Relaxed surfaces of MgS2K2 (Ibam)

Miller indices refer to the conventional cell with roughly a = 6.8 Å, b = 12.6 Å, c = 6.5 Å. A slab's termination, or an adsorbate's site, needn't be the most stable one. Unless it was free, the lattice is the bulk crystal's, which may come from another functional.

A (110) slab (12 K, 6 Mg and 12 S atoms), relaxed in r2SCAN:
30
Lattice="6.2966 0 0 3.1483 7.1977 0 0 0 33.779" pbc="T T F"
K 6.297 0.361 7.988
S 3.148 0.41 8.972
K 6.297 4.423 9.659
S 3.148 5.426 10.258
Mg 4.741 7.195 10.833
Mg 7.852 7.195 10.833
S 6.297 1.808 11.328
K 3.148 2.82 11.936
S 6.297 6.724 12.661
K 3.148 6.719 13.831
K 6.297 3.803 13.871
S 3.148 3.821 15.059
K 3.148 0.561 15.679
S 6.297 1.562 16.323
Mg 1.576 3.358 16.889
Mg 4.721 3.358 16.889
S 6.297 5.154 17.456
K 3.148 6.155 18.1
S 3.148 2.895 18.72
K 6.297 2.913 19.908
K 6.297 7.195 19.948
S 3.148 7.19 21.118
K 3.148 3.896 21.843
S 6.297 4.908 22.451
Mg 4.704 6.719 22.946
Mg 7.889 6.719 22.946
S 3.148 1.29 23.521
K 6.297 2.293 24.12
S 3.148 6.306 24.807
K 6.297 6.355 25.791
